Relaxed surfaces of Nb7Cu3O19 (C2)

Miller indices refer to the conventional cell with roughly a = 6.5 Å, b = 10.5 Å, c = 10.4 Å, beta = 102.5°. A slab's termination, or an adsorbate's site, needn't be the most stable one. Unless it was free, the lattice is the bulk crystal's, which may come from another functional.

A (100) slab (12 Cu, 28 Nb and 76 O atoms), relaxed in r2SCAN+U with the first 48 atoms held:
116
Lattice="10.3856 0 0 0 10.5037 0 0 0 27.7486" pbc="T T F"
O 6.793 1.933 11.583
O 0.648 6.582 11.653
Nb 2.63 0.277 11.828
O 0.56 3.807 11.8
O 2.625 8.774 11.779
Nb 2.638 3.592 11.893
Nb 2.638 6.913 11.854
Cu 9.681 0.197 12.287
O 4.488 0.382 12.287
O 4.488 3.48 12.287
Nb 9.681 5.235 12.287
O 4.488 6.726 12.287
Nb 6.347 0.277 12.747
Nb 6.339 3.592 12.682
Nb 6.339 6.913 12.721
O 8.417 3.807 12.775
O 6.352 8.774 12.796
O 8.328 6.582 12.922
O 2.184 1.933 12.992
O 2.482 5.136 13.089
O 8.257 0.16 13.556
Cu 9.391 2.515 13.714
O 2.049 10.222 13.738
O 2.055 7.332 13.822
O 6.217 2.08 13.927
O 6.224 4.97 14.011
Cu 9.267 7.767 14.034
O 0.015 5.412 14.192
O 5.791 10.388 14.659
O 10.329 1.33 14.827
O 6.088 7.185 14.757
Nb 1.933 1.661 15.028
O 1.92 3.522 14.953
Nb 1.926 5.529 15.002
O 10.241 9.059 14.974
Nb 1.933 8.844 15.067
O 3.784 1.474 15.461
Cu 8.977 5.449 15.461
O 3.784 5.634 15.461
O 3.784 8.732 15.461
Nb 8.977 10.487 15.461
Nb 5.635 1.661 15.895
Nb 5.642 5.529 15.921
Nb 5.635 8.844 15.856
O 7.712 9.059 15.949
O 5.647 3.522 15.97
O 7.624 1.33 16.096
O 1.48 7.185 16.166
O 3.493 0.074 7.486
O 3.367 7.2 7.497
O 3.282 3.445 8.232
O 1.349 5.43 8.168
Cu 0.811 7.281 8.165
O 7.199 0.03 8.353
O 1.157 9.114 8.383
O 1.252 1.332 8.47
O 7.47 7.042 8.462
Nb 3.447 8.946 8.475
Nb 3.3 1.667 8.71
Nb 3.187 5.646 8.665
O 5.222 8.772 8.836
O 5.17 5.447 8.934
O 5.153 1.589 9.2
Cu 10.246 5.235 9.228
Nb 0.228 0.043 9.271
O 7.211 3.449 9.275
Nb 7.173 8.91 9.35
O 9.125 9.053 9.514
O 9.08 1.332 9.577
Nb 7.026 1.612 9.599
Nb 6.919 5.639 9.59
O 2.986 7.247 9.87
O 3.079 10.294 9.917
Cu 10.065 7.697 10.439
O 8.858 5.365 10.464
O 2.731 2.074 10.609
O 2.806 4.949 10.553
Cu 9.944 2.636 10.667
O 6.774 7.354 10.731
O 6.912 10.204 10.817
O 0.713 0.127 11.111
O 6.441 5.108 11.462
O 1.831 10.36 16.286
O 7.559 5.379 16.638
O 1.36 4.952 16.931
O 1.498 2.102 17.018
O 5.542 7.326 17.14
Cu 8.714 7.888 17.081
O 5.467 10.2 17.196
O 9.8 0.113 17.285
Cu 8.593 2.445 17.31
O 5.193 5.042 17.831
O 5.286 1.995 17.879
Nb 1.247 6.864 18.15
Nb 1.353 0.388 18.159
O 9.533 3.802 18.234
O 9.578 6.584 18.172
Nb 1.099 3.658 18.398
Nb 8.044 5.295 18.477
O 3.119 6.841 18.548
O 1.062 8.701 18.474
Cu 8.412 10.487 18.52
O 3.102 0.195 18.814
O 3.051 3.52 18.912
Nb 4.973 6.919 19.039
Nb 5.085 0.395 19.084
O 0.803 1.79 19.286
Nb 4.825 3.694 19.274
O 7.02 6.584 19.279
O 7.115 3.862 19.366
O 1.074 5.281 19.395
O 4.99 8.697 19.517
O 6.923 0.178 19.581
Cu 7.461 2.029 19.583
O 4.905 1.948 20.251
O 4.779 5.326 20.263

A (010) slab (6 Cu, 14 Nb and 38 O atoms), relaxed in r2SCAN+U with the first 22 atoms held:
58
Lattice="6.5024 0 0 -2.2502 10.1389 0 0 0 25.2837" pbc="T T F"
O 0.82 3.002 11.029
O 3.432 7.137 11.029
O 3.344 3.284 11.196
O 0.909 6.855 11.196
Nb 3.251 0 11.295
Cu 0 0 11.509
O 4.955 1.115 11.472
O -0.703 9.023 11.472
Nb 5.331 3.156 11.589
Nb -1.079 6.983 11.589
O -1.125 5.069 11.694
O 2.339 1.183 12.642
O 1.913 8.956 12.642
O 2.126 5.069 12.786
Nb 2.104 3.169 12.973
Nb 2.148 6.97 12.973
O 0.062 2.973 13.244
O 4.19 7.166 13.244
O 4.151 3.026 13.391
O 0.101 7.112 13.391
Cu 1.456 0.026 13.826
Cu 2.796 10.113 13.826
O -1.103 5.083 7.14
O 5.177 1.446 7.27
O -0.563 8.284 7.267
Nb -1.475 6.824 7.821
Nb 5.308 3.157 7.864
O 3.379 3.293 8.09
O 3.199 7.273 8.067
O 0.771 2.966 8.183
Cu 4.613 0.095 8.419
Cu -0.228 9.809 8.38
O 1.993 5.149 9.447
Nb 2.099 3.067 9.456
O -0.959 6.793 9.575
O 5.292 3.224 9.697
Nb 2.153 6.936 9.706
O 2.448 1.042 9.762
O 1.693 9.004 9.768
O 2.193 7.131 14.801
Nb 5.397 3.213 14.919
O 2.067 3.509 14.857
O -1.044 5.027 14.893
O 5.599 1.105 15.109
Nb -1.117 7.082 15.051
O -1.267 9.136 15.342
O 0.232 6.861 16.248
O 0.303 2.717 16.436
O 4.082 3.064 16.352
O 4.046 6.823 16.392
Nb 0.399 0.596 16.47
Nb 2.237 3.211 16.662
Nb 2.153 6.789 16.733
O 2.199 1.244 17.176
O 2.077 4.926 17.446
Cu 1.184 9.929 17.502
O 5.932 0.141 17.81
O 1.92 8.201 17.78

A (20-1) slab (12 Cu, 28 Nb and 76 O atoms), relaxed in r2SCAN+U with the first 54 atoms held:
116
Lattice="10.5037 0 0 -5.2518 10.1882 0 0 0 28.9379" pbc="T T F"
O 8.571 3.284 11.841
O 5.367 3.597 11.841
Nb 5.269 0.319 12.072
Cu 10.307 0.319 12.072
O 0.116 7.23 12.303
O 3.319 7.543 12.302
O 0.282 3.387 12.593
O 3.172 3.42 12.67
O 1.444 9.458 12.929
O -1.33 9.42 13.096
Cu 7.989 0.488 13.518
Nb -1.661 7.467 13.525
Nb 1.66 7.455 13.488
Nb 4.975 7.482 13.547
O -3.522 7.502 13.592
O 5.092 1.597 13.658
O -1.474 5.573 13.69
O 1.772 5.573 13.69
O 4.87 5.573 13.69
O 5.092 9.55 13.721
O 6.982 3.644 13.787
Nb 4.975 3.664 13.832
Cu 2.737 0.47 13.861
Nb -1.661 3.68 13.854
Nb 1.66 3.692 13.892
O 9.173 1.727 14.283
O 1.444 1.689 14.451
O 3.172 7.727 14.709
O 0.282 7.759 14.787
O 3.319 3.603 15.077
O 0.116 3.916 15.077
Nb 0.017 0.639 15.307
Cu 5.055 0.639 15.307
O 5.367 7.55 15.538
O -1.933 7.863 15.538
O 5.534 3.707 15.828
O 8.424 3.739 15.906
O -3.807 9.777 16.164
O 3.922 9.739 16.332
Nb -3.592 7.774 16.723
Cu 2.737 0.807 16.754
Nb -0.277 7.802 16.783
O 1.73 7.822 16.828
Nb 3.59 7.786 16.761
O -0.16 1.916 16.893
O -0.382 5.893 16.925
O 3.778 5.893 16.925
O 7.024 5.893 16.925
O 1.73 3.963 17.023
O -0.16 9.869 16.957
Cu 7.989 0.79 17.096
Nb -0.277 3.984 17.067
Nb 3.59 3.999 17.09
Nb 6.911 4.011 17.127
Cu 2.297 0.284 7.368
O 0.379 0.164 7.634
Cu -1.501 8.735 7.813
O -1.624 7.209 9.028
O 5.371 7.501 9.121
Nb 5.402 9.759 9.296
O 5.245 3.106 9.42
Cu 3.446 0.182 9.503
O 8.53 3.033 9.482
O 3.599 9.056 9.709
O 1.696 7.168 10.023
O -3.427 9.191 9.991
O 6.945 5.247 10.111
Nb -3.356 7.097 10.117
O 1.801 3.224 10.306
O -0.264 5.136 10.342
O 3.743 5.317 10.258
O -0.083 1.176 10.397
Nb 6.826 3.298 10.396
Nb 3.833 7.134 10.406
Nb -0.117 7.211 10.379
Cu 7.8 0.147 10.483
O -0.197 9.163 10.602
Nb -0.375 3.333 10.656
Nb 3.62 3.289 10.711
O 3.894 1.389 11.028
O 6.635 1.411 11.13
O -2.126 7.215 11.506
O 5.529 7.326 11.522
O 3.916 2.062 17.492
O 6.745 2.039 17.675
O -2.106 8.004 17.982
O 5.555 8.083 18.025
O -1.925 4.021 18.335
O 5.417 4.336 18.332
Cu -0.116 0.963 18.467
Nb 5.174 1.013 18.745
O 3.26 8.101 18.706
O 0.174 7.835 18.754
O 0.312 3.931 19.077
O 3.118 4.167 19.061
O -1.286 10.038 19.507
O 1.511 10.157 19.537
O 10.032 0.016 19.953
O 5.074 2.341 20.002
Nb -1.707 8.063 19.951
Nb 4.814 8.185 19.955
Cu 8.334 0.93 20.141
Nb 1.513 8.271 20.18
Nb -1.321 4.23 20.277
Nb 5.059 4.353 20.292
O -1.622 6.208 20.294
O 4.881 6.349 20.285
O -3.521 8.328 20.319
O 1.776 6.306 20.35
Nb 1.882 4.528 20.496
O 8.624 2.597 20.836
O 6.778 4.414 20.766
O 3.222 8.46 21.111
O -0.051 8.373 21.181
O 3.451 4.233 21.529
O 0.207 4.258 21.461
